Relaxed structures: Cmcm YSi(010) on R-3m Sb(01-15)

8 cells of YSi(010) on 4 of Sb(01-15), with [102] along [2-1-10]; the film is strained by −0.3% and −3.4% in the plane and +0.7% along its normal. The learned potential PET-MAD placed the film on the substrate, for up to three pairs of terminations. DFT then relaxed up to 6 Å on each side of the interface, with the rest of the substrate held and the rest of the film rigid, and the same atoms of each slab alone.

The interface (48 Sb, 48 Si and 48 Y atoms), relaxed in r2SCAN+rVV10:
144
Lattice="-8.6593 0 0 0 -14.6061 0 0 0 40.32" pbc="T T F"
Sb -8.657 -11.33 7.314
Sb -4.328 -11.33 7.314
Sb -6.492 -4.027 7.314
Sb -2.163 -4.027 7.314
Sb -6.493 -13.11 8.024
Sb -2.163 -13.11 8.024
Sb -8.658 -5.807 8.024
Sb -4.328 -5.807 8.024
Sb -6.499 -8.277 9.134
Sb -2.17 -8.277 9.134
Sb -4.334 -0.974 9.134
Sb -0.005 -0.974 9.134
Sb -4.333 -10.05 9.876
Sb -0.004 -10.05 9.876
Sb -6.498 -2.747 9.876
Sb -2.168 -2.747 9.876
Sb -6.501 -12.43 10.894
Sb -2.171 -12.43 10.894
Sb -4.336 -5.127 10.894
Sb -0.006 -5.127 10.894
Sb -4.335 -14.217 11.674
Sb -0.006 -14.217 11.674
Sb -6.5 -6.914 11.674
Sb -2.171 -6.914 11.674
Sb -6.483 -1.799 12.907
Sb -2.176 -1.779 12.88
Sb -0.046 -9.06 13.109
Sb -4.259 -9.047 13.319
Sb -4.309 -3.539 13.732
Sb -0.016 -3.544 13.684
Sb -6.544 -10.813 13.915
Sb -0.005 -13.083 14.645
Sb -4.071 -12.853 14.557
Sb -2.121 -10.579 14.641
Sb -6.501 -5.848 14.673
Sb -2.176 -5.774 14.86
Sb -2.171 -0.257 15.337
Sb -6.451 -0.269 15.543
Sb -0.024 -7.574 15.585
Sb -4.387 -7.51 15.733
Sb -8.411 -2.268 16.45
Sb -4.306 -2.262 16.616
Sb -6.901 -10.278 16.797
Sb -6.391 -4.197 16.997
Sb -5.166 -12.477 17.261
Sb -1.634 -4.81 17.731
Sb -2.417 -10.007 17.808
Sb -0.461 -13.682 17.914
Y -5.22 -9.239 19.286
Y -6.388 -0.056 19.284
Y -8.546 -11.01 19.403
Y -4.215 -3.722 19.388
Y -0.99 -1.911 19.358
Y -3.058 -12.798 19.46
Y -2.033 -7.359 19.46
Y -7.543 -5.507 19.503
Si -5.844 -11.928 20.319
Si -7.971 -8.268 20.286
Si -4.77 -6.472 20.272
Si -6.951 -2.776 20.29
Si -3.671 -0.953 20.277
Si -0.403 -13.777 20.509
Si -2.573 -10.091 20.462
Si -1.524 -4.59 20.461
Si -6.37 -7.36 21.83
Si -5.3 -1.875 21.813
Si -7.427 -12.815 21.91
Si -4.233 -11.029 21.867
Si -0.924 -9.162 21.883
Si -3.164 -5.557 21.875
Si -8.528 -3.677 21.888
Si -2.086 -0.071 21.892
Y -5.844 -4.616 22.54
Y -4.757 -13.762 22.551
Y -1.498 -11.919 22.573
Y -6.907 -10.082 22.558
Y -3.682 -8.276 22.556
Y -0.414 -6.432 22.569
Y -2.613 -2.794 22.558
Y -7.992 -0.963 22.566
Y -7.46 -12.832 24.867
Y -4.212 -11.006 24.867
Y -0.965 -9.18 24.867
Y -6.377 -7.354 24.867
Y -3.13 -5.528 24.867
Y -8.542 -3.703 24.867
Y -5.295 -1.877 24.867
Y -2.048 -0.051 24.867
Si -4.752 -13.744 25.57
Si -1.505 -11.918 25.57
Si -6.917 -10.093 25.57
Si -3.67 -8.267 25.57
Si -0.422 -6.441 25.57
Si -5.835 -4.616 25.57
Si -2.587 -2.79 25.57
Si -7.999 -0.964 25.57
Si -3.128 -12.832 27.162
Si -8.54 -11.006 27.162
Si -5.293 -9.18 27.162
Si -2.046 -7.354 27.162
Si -7.458 -5.529 27.162
Si -4.211 -3.703 27.162
Si -0.964 -1.877 27.162
Si -6.376 -0.051 27.162
Y -0.424 -13.745 27.866
Y -5.836 -11.919 27.866
Y -2.588 -10.093 27.866
Y -8 -8.267 27.866
Y -4.753 -6.442 27.866
Y -1.506 -4.616 27.866
Y -6.918 -2.79 27.866
Y -3.671 -0.964 27.866
Y -3.131 -12.833 30.148
Y -8.543 -11.007 30.148
Y -5.296 -9.182 30.148
Y -2.048 -7.356 30.148
Y -7.46 -5.53 30.148
Y -4.213 -3.704 30.148
Y -0.966 -1.879 30.148
Y -6.378 -0.053 30.148
Si -0.426 -13.744 30.869
Si -5.838 -11.918 30.869
Si -2.591 -10.092 30.869
Si -8.003 -8.267 30.869
Si -4.756 -6.441 30.869
Si -1.508 -4.615 30.869
Si -6.92 -2.789 30.869
Si -3.673 -0.964 30.869
Si -7.463 -12.832 32.443
Si -4.216 -11.006 32.443
Si -0.968 -9.18 32.443
Si -6.38 -7.354 32.443
Si -3.133 -5.529 32.443
Si -8.545 -3.703 32.443
Si -5.298 -1.877 32.443
Si -2.051 -0.051 32.443
Y -4.758 -13.745 33.088
Y -1.51 -11.919 33.088
Y -6.923 -10.094 33.088
Y -3.675 -8.268 33.088
Y -0.428 -6.442 33.088
Y -5.84 -4.616 33.088
Y -2.593 -2.791 33.088
Y -8.005 -0.965 33.088

The strained slab of Cmcm YSi(010) alone (48 Si and 48 Y atoms), relaxed in r2SCAN+rVV10:
96
Lattice="-8.6593 0 0 0 -14.6061 0 0 0 26.88" pbc="T T F"
Y -3.154 -12.815 6.706
Y -8.566 -10.989 6.706
Y -5.319 -9.163 6.706
Y -2.072 -7.337 6.706
Y -7.484 -5.511 6.706
Y -4.237 -3.686 6.706
Y -0.99 -1.86 6.706
Y -6.402 -0.034 6.706
Si -0.449 -13.727 7.342
Si -5.861 -11.902 7.342
Si -2.613 -10.076 7.342
Si -8.025 -8.25 7.342
Si -4.778 -6.424 7.342
Si -1.531 -4.599 7.342
Si -6.943 -2.773 7.342
Si -3.696 -0.947 7.342
Si -7.484 -12.815 8.938
Si -4.237 -10.989 8.938
Si -0.99 -9.163 8.938
Si -6.402 -7.338 8.938
Si -3.154 -5.512 8.938
Si -8.566 -3.686 8.938
Si -5.319 -1.86 8.938
Si -2.072 -0.035 8.938
Y -4.778 -13.728 9.638
Y -1.53 -11.902 9.638
Y -6.942 -10.076 9.638
Y -3.695 -8.25 9.638
Y -0.448 -6.425 9.638
Y -5.86 -4.599 9.638
Y -2.613 -2.773 9.638
Y -8.025 -0.947 9.638
Y -7.483 -12.815 11.941
Y -4.236 -10.989 11.941
Y -0.989 -9.163 11.941
Y -6.401 -7.338 11.941
Y -3.154 -5.512 11.941
Y -8.566 -3.686 11.941
Y -5.319 -1.86 11.941
Y -2.071 -0.035 11.941
Si -4.776 -13.728 12.644
Si -1.528 -11.902 12.644
Si -6.941 -10.076 12.644
Si -3.693 -8.25 12.644
Si -0.446 -6.425 12.644
Si -5.858 -4.599 12.644
Si -2.611 -2.773 12.644
Si -8.023 -0.947 12.644
Si -3.152 -12.815 14.236
Si -8.564 -10.989 14.236
Si -5.317 -9.163 14.236
Si -2.07 -7.338 14.236
Si -7.482 -5.512 14.236
Si -4.234 -3.686 14.236
Si -0.987 -1.86 14.236
Si -6.399 -0.035 14.236
Y -0.447 -13.728 14.94
Y -5.859 -11.902 14.94
Y -2.612 -10.077 14.94
Y -8.024 -8.251 14.94
Y -4.777 -6.425 14.94
Y -1.53 -4.599 14.94
Y -6.942 -2.773 14.94
Y -3.694 -0.948 14.94
Y -3.154 -12.817 17.221
Y -8.566 -10.991 17.221
Y -5.319 -9.165 17.221
Y -2.072 -7.339 17.221
Y -7.484 -5.513 17.221
Y -4.237 -3.688 17.221
Y -0.99 -1.862 17.221
Y -6.402 -0.036 17.221
Si -0.45 -13.727 17.943
Si -5.862 -11.902 17.943
Si -2.614 -10.076 17.943
Si -8.027 -8.25 17.943
Si -4.779 -6.424 17.943
Si -1.532 -4.599 17.943
Si -6.944 -2.773 17.943
Si -3.697 -0.947 17.943
Si -7.486 -12.815 19.517
Si -4.239 -10.989 19.517
Si -0.992 -9.164 19.517
Si -6.404 -7.338 19.517
Si -3.157 -5.512 19.517
Si -8.569 -3.686 19.517
Si -5.322 -1.861 19.517
Si -2.075 -0.035 19.517
Y -4.781 -13.729 20.162
Y -1.534 -11.903 20.162
Y -6.946 -10.077 20.162
Y -3.699 -8.251 20.162
Y -0.452 -6.426 20.162
Y -5.864 -4.6 20.162
Y -2.616 -2.774 20.162
Y -8.028 -0.948 20.162
